Relaxed structures from a DFT study of Zn on Ga's site at the extrinsic stacking fault on (111) in GaAs (F-43m)

They can include metastable forms, forms that only their symmetry keeps from distorting, and reference structures, such as a clean host or a free molecule. Many lattices were held, and may come from another functional. Learned potentials proposed many of the starting structures, and made any amorphous part.

A periodic cell with the fault and a point defect at one site (84 As, 83 Ga and 1 Zn atoms, charge -1), relaxed in r2SCAN:
168
Lattice="12.0318 -6.9465 0 0 13.8931 0 0 0 22.9622" pbc="T T T"
As 6.015 -3.473 2.431
As 10.034 -3.48 2.426
As 0 0 2.413
As 4.001 -0.003 2.426
As 8.022 -0.001 2.433
As 1.999 3.466 2.427
As 6.018 3.473 2.431
As 10.03 3.482 2.426
As 0.001 6.945 2.431
As 4.012 6.947 2.434
As 8.031 6.944 2.427
As 2.003 10.43 2.427
Ga 8.027 -4.634 3.24
Ga 6.008 -1.154 3.242
Ga 10.028 -1.167 3.242
Ga 4.007 2.312 3.24
Ga 8.03 2.32 3.241
Ga 2.006 5.779 3.242
Ga 6.025 5.793 3.242
Ga 0.001 9.267 3.239
Ga 4.003 9.267 3.242
Ga 1.977 -1.141 3.251
Ga 0.001 2.282 3.251
Ga 10.056 5.805 3.251
As 8.023 -4.632 5.703
As 2.011 -1.161 5.713
As 6.015 -1.159 5.704
As 10.028 -1.159 5.704
As 0.001 2.321 5.713
As 4.01 2.314 5.703
As 8.022 2.316 5.704
As 2.005 5.788 5.704
As 6.018 5.788 5.705
As 10.022 5.786 5.713
As 0.001 9.263 5.703
As 4.012 9.263 5.704
Ga 10.03 -5.79 6.531
Ga 4.012 -2.316 6.535
Ga 8.023 -2.316 6.526
Ga 2.004 1.157 6.531
Ga 6.017 1.158 6.526
Ga 10.028 1.158 6.526
Ga 0.001 4.632 6.535
Ga 4.012 4.63 6.526
Ga 8.022 4.63 6.535
Ga 2.006 8.105 6.526
Ga 6.018 8.104 6.526
Ga 0.001 11.58 6.531
As 10.026 -5.788 9.005
As 4.012 -2.317 9.007
As 8.021 -2.316 9.001
As 2.006 1.158 9.004
As 6.017 1.158 9
As 10.027 1.157 9
As 0.001 4.633 9.007
As 4.012 4.631 9.001
As 8.02 4.63 9.007
As 2.006 8.104 9
As 6.017 8.104 9.001
As 0.001 11.577 9.004
Ga 8.021 -4.631 9.826
Ga 2.005 -1.158 9.826
Ga 6.017 -1.157 9.825
Ga 10.025 -1.158 9.825
Ga 0 2.315 9.826
Ga 4.011 2.315 9.825
Ga 8.022 2.314 9.824
Ga 2.007 5.789 9.825
Ga 6.015 5.789 9.825
Ga 10.027 5.789 9.826
Ga 0 9.261 9.825
Ga 4.011 9.26 9.825
As 8.021 -4.631 12.279
As 2.005 -1.157 12.28
As 6.017 -1.156 12.278
As 10.026 -1.158 12.278
As 0.001 2.315 12.28
As 4.012 2.316 12.279
As 8.023 2.314 12.278
As 2.008 5.789 12.278
As 6.016 5.79 12.278
As 10.028 5.789 12.28
As 0.001 9.261 12.279
As 4.01 9.261 12.278
Ga 6.014 -3.472 13.104
Ga 10.027 -3.474 13.107
Ga 0 0 13.111
Ga 4.011 0 13.107
Ga 8.022 0 13.108
Ga 2.006 3.473 13.107
Ga 6.018 3.474 13.104
Ga 10.027 3.473 13.107
Ga 0.001 6.944 13.104
Ga 4.011 6.946 13.108
Ga 8.022 6.946 13.107
Ga 2.005 10.42 13.107
As 6.012 -3.471 15.571
As 10.028 -3.475 15.575
As 0 0 15.578
As 4.009 0.001 15.575
As 8.022 0 15.576
As 2.006 3.471 15.574
As 6.021 3.476 15.571
As 10.029 3.475 15.574
As 0.001 6.942 15.57
As 4.011 6.947 15.576
As 8.024 6.948 15.575
As 2.004 10.421 15.574
Ga 8.017 -4.628 16.395
Ga 2.005 -1.157 16.41
Ga 6.014 -1.156 16.4
Ga 10.027 -1.16 16.4
Ga 0.001 2.315 16.41
Ga 4.016 2.318 16.396
Ga 8.025 2.317 16.4
Ga 2.007 5.786 16.4
Ga 6.019 5.791 16.4
Ga 10.028 5.789 16.41
Ga 0.001 9.256 16.395
Ga 4.009 9.264 16.4
As 8.017 -4.629 18.842
As 4.015 2.317 18.843
As 0 9.257 18.842
As 1.997 -1.153 18.859
As 6.012 -1.156 18.852
As 10.027 -1.163 18.852
As 0 2.306 18.859
As 8.026 2.317 18.852
As 2.006 5.784 18.852
As 6.021 5.791 18.852
As 10.035 5.794 18.859
As 4.007 9.265 18.852
Ga 10.014 -5.781 19.699
Ga 4.002 -2.31 19.676
Ga 8.017 -2.316 19.671
Ga 2.019 1.165 19.698
Ga 6.018 1.163 19.67
Ga 10.031 1.153 19.67
Ga 0.001 4.621 19.676
Ga 4.017 4.63 19.67
Ga 8.031 4.635 19.676
Ga 2.002 8.1 19.67
Ga 6.015 8.109 19.671
Ga 0 11.563 19.698
As 10.043 -5.799 22.13
As 3.999 -2.309 22.129
As 8.015 -2.311 22.125
As 1.989 1.148 22.129
As 10.026 1.149 22.124
As 6.023 1.161 22.125
As 0 4.616 22.13
As 4.017 4.635 22.125
As 8.034 4.638 22.129
As 2.007 8.097 22.124
As 6.009 8.107 22.125
As 0 11.596 22.129
Ga 6.006 -3.467 22.932
Ga 10.013 -3.5 22.921
Zn 0.001 -0.001 22.936
Ga 3.995 0.026 22.921
Ga 8.022 0 22.935
Ga 2.02 3.446 22.921
Ga 6.028 3.48 22.932
Ga 10.058 3.474 22.921
Ga 0.001 6.934 22.932
Ga 4.011 6.946 22.935
Ga 8.038 6.972 22.922
Ga 1.976 10.421 22.921
